Relaxed structures: Fd-3m MgCu2(111) on Pnma SrCO3(100)

2 cells of MgCu2(111) on 1 of SrCO3(100), with [10-1] along [010]; the film is strained by +4.1% and −1.1% in the plane and −0.8% along its normal. The learned potential PET-MAD placed the film on the substrate, for up to three pairs of terminations. DFT then relaxed up to 6 Å on each side of the interface, with the rest of the substrate held and the rest of the film rigid, and the same atoms of each slab alone.

The interface (14 C, 24 Cu, 12 Mg, 42 O and 14 Sr atoms), relaxed in r2SCAN+rVV10:
106
Lattice="5.1074 0 0 0 8.4067 0 0 0 46.08" pbc="T T F"
O 1.284 0.847 7.082
C 1.281 2.13 7.085
O 0.17 2.785 7.123
O 2.39 2.788 7.15
Sr 3.832 0.879 7.924
Sr 1.275 4.828 8.096
C 3.829 6.287 8.848
O 2.715 6.925 8.794
O 4.944 6.925 8.799
O 3.829 4.999 8.882
O 0.165 1.539 10.001
O 2.392 1.537 10.009
C 1.279 2.176 10.017
O 1.28 3.463 10.12
Sr 1.278 7.726 10.839
Sr 3.831 3.511 10.987
O 3.831 7.677 11.782
O 2.716 5.749 11.852
O 4.945 5.747 11.855
C 3.831 6.395 11.851
C 1.277 2.027 12.931
O 0.158 2.678 12.933
O 2.395 2.678 12.933
O 1.277 0.739 12.994
Sr 1.277 4.907 13.844
Sr 3.831 0.703 13.925
O 3.831 4.942 14.776
C 3.831 6.231 14.838
O 2.712 6.881 14.837
O 4.949 6.881 14.837
O 0.158 1.526 15.89
O 2.395 1.526 15.89
C 1.277 2.176 15.889
O 1.277 3.465 15.951
Sr 1.277 7.703 16.801
Sr 3.831 3.5 16.883
O 3.831 7.668 17.733
O 2.712 5.729 17.794
O 4.949 5.729 17.794
C 3.831 6.379 17.796
C 1.277 2.027 18.846
O 0.158 2.678 18.847
O 2.395 2.678 18.847
O 1.277 0.739 18.908
Sr 3.831 0.703 19.84
Sr 1.277 4.907 19.758
O 3.831 4.942 20.69
C 3.831 6.231 20.753
O 2.712 6.881 20.751
O 4.949 6.881 20.751
O 0.162 1.522 21.812
O 2.391 1.522 21.811
C 1.276 2.17 21.808
O 1.276 3.454 21.865
Sr 1.276 7.703 22.727
Sr 3.83 3.495 22.78
O 2.716 5.724 23.644
O 4.944 5.724 23.644
O 3.829 7.66 23.632
C 3.83 6.376 23.658
C 1.275 2.009 24.797
O 0.161 2.657 24.769
O 2.39 2.657 24.769
O 1.276 0.729 24.903
Sr 1.275 4.851 25.616
Sr 3.829 0.746 25.796
O 3.829 4.959 26.379
O 2.712 6.889 26.433
O 4.946 6.889 26.433
C 3.829 6.249 26.455
Mg 1.275 7.559 27.889
Mg 3.828 3.694 28.023
Cu 2.559 1.448 29.071
Cu 5.096 1.448 29.07
Cu 1.274 3.567 29.139
Cu 3.828 7.794 29.361
Cu 0.044 5.638 29.45
Cu 2.504 5.638 29.45
Mg 3.827 3.519 30.824
Mg 1.274 7.8 30.766
Cu 1.273 2.124 31.181
Cu 3.827 6.353 31.319
Mg 3.827 0.726 31.748
Mg 1.273 4.896 31.81
Cu 1.273 0.707 33.231
Cu 2.549 2.804 33.244
Cu 5.105 2.803 33.244
Cu 3.827 4.908 33.279
Cu 2.547 7.021 33.277
Cu 5.106 7.021 33.277
Mg 3.826 0.705 34.763
Mg 1.272 4.909 34.763
Cu 3.827 3.494 35.266
Cu 1.273 7.697 35.266
Mg 1.272 2.073 35.706
Mg 3.826 6.276 35.706
Cu 3.82 2.083 37.233
Cu 2.544 4.178 37.221
Cu 5.103 4.176 37.225
Cu 1.266 6.286 37.233
Cu 2.55 8.38 37.225
Cu 5.098 8.381 37.221
Mg 1.271 2.047 38.65
Mg 3.825 6.25 38.65
Cu 3.829 0.651 39.127
Cu 1.275 4.855 39.127

The strained slab of Fd-3m MgCu2(111) alone (24 Cu and 12 Mg atoms), relaxed in r2SCAN+rVV10:
36
Lattice="5.1074 0 0 0 8.4067 0 0 0 25.6" pbc="T T F"
Mg 3.823 3.574 7.234
Mg 1.269 7.777 7.234
Cu 2.572 1.462 8.514
Cu 5.075 1.462 8.514
Cu 1.27 3.581 8.481
Cu 0.018 5.665 8.514
Cu 2.522 5.665 8.514
Cu 3.823 7.785 8.481
Mg 3.824 3.563 10.062
Mg 1.271 7.767 10.062
Cu 1.27 2.145 10.479
Cu 3.824 6.348 10.479
Mg 3.824 0.721 10.984
Mg 1.271 4.924 10.984
Cu 1.271 0.722 12.484
Cu 2.545 2.825 12.481
Cu 5.104 2.824 12.481
Cu 3.825 4.926 12.484
Cu 2.55 7.028 12.481
Cu 5.099 7.028 12.481
Mg 3.824 0.724 13.974
Mg 1.27 4.928 13.974
Cu 3.825 3.513 14.477
Cu 1.271 7.716 14.477
Mg 1.27 2.092 14.917
Mg 3.824 6.295 14.917
Cu 3.817 2.102 16.445
Cu 2.542 4.197 16.432
Cu 5.101 4.195 16.436
Cu 1.264 6.305 16.445
Cu 2.547 8.399 16.436
Cu 5.096 8.4 16.432
Mg 1.268 2.066 17.861
Mg 3.822 6.269 17.861
Cu 3.827 0.67 18.338
Cu 1.273 4.874 18.338

The interface (14 C, 24 Cu, 12 Mg, 42 O and 14 Sr atoms), relaxed in r2SCAN+rVV10:
106
Lattice="5.1074 0 0 0 8.4067 0 0 0 44.8" pbc="T T F"
O 1.284 0.847 6.683
C 1.281 2.13 6.686
O 0.17 2.785 6.725
O 2.39 2.788 6.751
Sr 3.832 0.879 7.526
Sr 1.275 4.828 7.697
C 3.829 6.287 8.449
O 2.715 6.925 8.395
O 4.944 6.925 8.4
O 3.829 4.999 8.483
O 0.165 1.539 9.603
O 2.392 1.537 9.611
C 1.279 2.176 9.619
O 1.28 3.463 9.722
Sr 1.278 7.726 10.441
Sr 3.831 3.511 10.588
O 3.831 7.677 11.383
O 2.716 5.749 11.453
O 4.945 5.747 11.456
C 3.831 6.395 11.452
C 1.277 2.027 12.533
O 0.158 2.678 12.534
O 2.395 2.678 12.534
O 1.277 0.739 12.595
Sr 1.277 4.907 13.446
Sr 3.831 0.703 13.527
O 3.831 4.942 14.377
C 3.831 6.231 14.44
O 2.712 6.881 14.438
O 4.949 6.881 14.438
O 0.158 1.526 15.491
O 2.395 1.526 15.491
C 1.277 2.176 15.49
O 1.277 3.465 15.552
Sr 1.277 7.703 16.403
Sr 3.831 3.5 16.484
O 3.831 7.668 17.335
O 2.712 5.729 17.395
O 4.949 5.729 17.395
C 3.831 6.379 17.397
C 1.277 2.027 18.447
O 0.158 2.678 18.448
O 2.395 2.678 18.448
O 1.277 0.739 18.509
Sr 3.831 0.703 19.441
Sr 1.277 4.907 19.36
O 3.831 4.942 20.292
C 3.831 6.231 20.354
O 2.712 6.881 20.353
O 4.949 6.881 20.353
O 0.163 1.52 21.414
O 2.391 1.521 21.414
C 1.277 2.168 21.407
O 1.277 3.452 21.457
Sr 1.277 7.693 22.331
Sr 3.831 3.503 22.39
O 3.832 7.651 23.242
O 2.715 5.72 23.303
O 4.946 5.721 23.302
C 3.83 6.366 23.301
C 1.277 2.031 24.377
O 0.163 2.679 24.363
O 2.391 2.678 24.363
O 1.278 0.748 24.454
Sr 3.831 0.738 25.323
Sr 1.277 4.867 25.298
O 3.831 4.975 26.154
C 3.831 6.263 26.178
O 2.713 6.91 26.169
O 4.949 6.91 26.168
Mg 1.279 7.516 27.795
Mg 3.833 3.676 27.969
Cu 3.834 0.932 28.493
Cu 1.279 4.843 28.628
Mg 1.28 2.117 28.792
Mg 3.833 6.447 29.284
Cu 0.014 0.122 30.441
Cu 2.546 0.122 30.441
Cu 1.28 6.423 30.482
Cu 3.834 2.226 30.553
Cu 2.582 4.306 30.565
Cu 5.085 4.306 30.565
Mg 1.28 2.215 31.943
Mg 3.834 6.461 32.127
Cu 1.28 7.863 32.49
Cu 3.834 3.645 32.556
Mg 3.834 0.872 32.981
Mg 1.28 5.072 32.98
Cu 1.28 0.888 34.52
Cu 2.561 2.995 34.517
Cu 5.107 2.994 34.516
Cu 3.834 5.091 34.52
Cu 0.007 7.198 34.517
Cu 2.553 7.198 34.516
Mg 3.834 0.904 35.976
Mg 1.28 5.107 35.976
Cu 1.279 2.313 36.468
Cu 3.832 6.517 36.468
Mg 3.833 3.739 37.087
Mg 1.279 7.943 37.087
Cu 2.591 1.631 38.349
Cu 0.037 5.835 38.349
Cu 5.078 1.632 38.351
Cu 1.281 3.757 38.359
Cu 2.524 5.835 38.351
Cu 3.835 7.961 38.359

The strained slab of Fd-3m MgCu2(111) alone (24 Cu and 12 Mg atoms), relaxed in r2SCAN+rVV10:
36
Lattice="5.1074 0 0 0 8.4067 0 0 0 24" pbc="T T F"
Mg 3.837 3.547 6.829
Mg 1.283 7.75 6.829
Cu 3.837 0.768 7.26
Cu 1.283 4.971 7.26
Mg 1.283 2.196 7.733
Mg 3.837 6.399 7.733
Cu 0.01 0.092 9.24
Cu 2.557 0.093 9.24
Cu 0.004 4.296 9.24
Cu 2.563 4.296 9.24
Cu 3.837 2.192 9.254
Cu 1.283 6.395 9.254
Mg 1.284 2.208 10.756
Mg 3.837 6.411 10.756
Cu 3.837 3.623 11.236
Cu 1.284 7.827 11.236
Mg 3.837 0.837 11.712
Mg 1.284 5.041 11.712
Cu 1.284 0.851 13.231
Cu 0.003 2.958 13.228
Cu 2.565 2.959 13.228
Cu 3.838 5.055 13.231
Cu 0.011 7.162 13.228
Cu 2.557 7.161 13.228
Mg 3.837 0.867 14.688
Mg 1.284 5.071 14.688
Cu 1.283 2.277 15.179
Cu 3.836 6.48 15.179
Mg 3.837 3.703 15.798
Mg 1.283 7.906 15.798
Cu 2.595 1.595 17.061
Cu 5.082 1.596 17.063
Cu 1.285 3.721 17.07
Cu 0.041 5.798 17.061
Cu 2.528 5.799 17.063
Cu 3.839 7.925 17.07

The interface (14 C, 24 Cu, 12 Mg, 42 O and 14 Sr atoms), relaxed in r2SCAN+rVV10:
106
Lattice="5.1074 0 0 0 8.4067 0 0 0 44.8" pbc="T T F"
O 1.284 0.847 6.58
C 1.281 2.13 6.583
O 0.17 2.785 6.622
O 2.39 2.788 6.648
Sr 3.832 0.879 7.423
Sr 1.275 4.828 7.595
C 3.829 6.287 8.346
O 2.715 6.925 8.293
O 4.944 6.925 8.298
O 3.829 4.999 8.38
O 0.165 1.539 9.5
O 2.392 1.537 9.508
C 1.279 2.176 9.516
O 1.28 3.463 9.619
Sr 1.278 7.726 10.338
Sr 3.831 3.511 10.485
C 3.831 6.395 11.35
O 3.831 7.677 11.281
O 2.716 5.749 11.35
O 4.945 5.747 11.353
C 1.277 2.027 12.43
O 0.158 2.678 12.431
O 2.395 2.678 12.431
O 1.277 0.739 12.492
Sr 1.277 4.907 13.343
Sr 3.831 0.703 13.424
O 3.831 4.942 14.275
C 3.831 6.231 14.337
O 2.712 6.881 14.336
O 4.949 6.881 14.336
O 0.158 1.526 15.389
O 2.395 1.526 15.389
C 1.277 2.176 15.387
O 1.277 3.465 15.449
Sr 1.277 7.703 16.3
Sr 3.831 3.5 16.381
O 3.831 7.668 17.232
O 2.712 5.729 17.293
O 4.949 5.729 17.293
C 3.831 6.379 17.294
C 1.277 2.027 18.344
O 0.158 2.678 18.346
O 2.395 2.678 18.346
O 1.277 0.739 18.407
Sr 3.831 0.703 19.338
Sr 1.277 4.907 19.257
O 3.831 4.942 20.189
O 2.712 6.881 20.25
O 4.949 6.881 20.25
C 3.831 6.231 20.251
O 0.162 1.526 21.314
O 2.391 1.526 21.314
C 1.276 2.174 21.312
O 1.276 3.458 21.372
Sr 1.276 7.706 22.223
Sr 3.83 3.498 22.293
O 2.715 5.73 23.149
O 4.944 5.73 23.149
O 3.829 7.665 23.138
C 3.829 6.379 23.165
C 1.275 2.016 24.295
O 0.16 2.663 24.285
O 2.39 2.663 24.285
O 1.275 0.734 24.373
Sr 1.274 4.88 25.136
Sr 3.829 0.718 25.265
O 3.827 4.937 25.868
C 3.828 6.224 25.935
O 2.71 6.877 25.938
O 4.945 6.877 25.938
Cu 1.271 0.648 28.136
Cu 0.023 2.667 28.118
Cu 2.519 2.667 28.118
Cu 3.825 4.748 28.071
Cu 0.004 6.938 28.096
Cu 2.539 6.938 28.096
Mg 3.825 0.59 29.379
Mg 1.271 4.802 29.37
Cu 3.825 3.397 30.015
Cu 1.272 7.56 30.019
Mg 3.825 6.165 30.443
Mg 1.271 1.952 30.529
Cu 3.825 1.915 31.95
Cu 2.549 4.033 31.992
Cu 5.1 4.033 31.992
Cu 1.271 6.117 31.986
Cu 2.545 8.227 31.994
Cu 5.105 8.227 31.994
Mg 1.27 1.913 33.51
Mg 3.823 6.116 33.51
Cu 3.825 0.488 33.981
Cu 1.272 4.691 33.981
Mg 3.824 3.275 34.439
Mg 1.27 7.478 34.439
Cu 2.545 1.171 35.954
Cu 5.101 1.173 35.956
Cu 1.268 3.27 35.953
Cu 2.548 5.376 35.956
Cu 5.099 5.375 35.954
Cu 3.822 7.474 35.953
Mg 3.824 3.28 37.426
Mg 1.27 7.483 37.426
Cu 1.269 1.853 37.928
Cu 3.823 6.056 37.928
Mg 3.823 0.439 38.313
Mg 1.27 4.643 38.313

The strained slab of Fd-3m MgCu2(111) alone (24 Cu and 12 Mg atoms), relaxed in r2SCAN+rVV10:
36
Lattice="5.1074 0 0 0 8.4067 0 0 0 24" pbc="T T F"
Cu 1.265 0.657 6.907
Cu 0.017 2.735 6.904
Cu 2.513 2.735 6.904
Cu 3.819 4.86 6.907
Cu 2.571 6.939 6.904
Cu 5.066 6.939 6.904
Mg 3.819 0.637 8.119
Mg 1.265 4.84 8.118
Cu 3.819 3.412 8.789
Cu 1.266 7.615 8.789
Mg 1.266 1.997 9.271
Mg 3.819 6.2 9.271
Cu 3.82 1.957 10.733
Cu 1.266 6.161 10.734
Cu 2.546 4.071 10.755
Cu 5.094 4.071 10.755
Cu 2.54 8.275 10.755
Cu 5.099 8.274 10.755
Mg 1.265 1.959 12.268
Mg 3.819 6.163 12.268
Cu 3.821 0.535 12.739
Cu 1.267 4.738 12.739
Mg 3.819 3.322 13.198
Mg 1.266 7.525 13.198
Cu 2.541 1.218 14.713
Cu 5.097 1.22 14.714
Cu 1.264 3.317 14.711
Cu 2.543 5.423 14.714
Cu 5.094 5.421 14.713
Cu 3.817 7.52 14.711
Mg 3.819 3.326 16.185
Mg 1.265 7.53 16.185
Cu 1.264 1.9 16.687
Cu 3.818 6.103 16.687
Mg 3.819 0.486 17.072
Mg 1.265 4.689 17.072
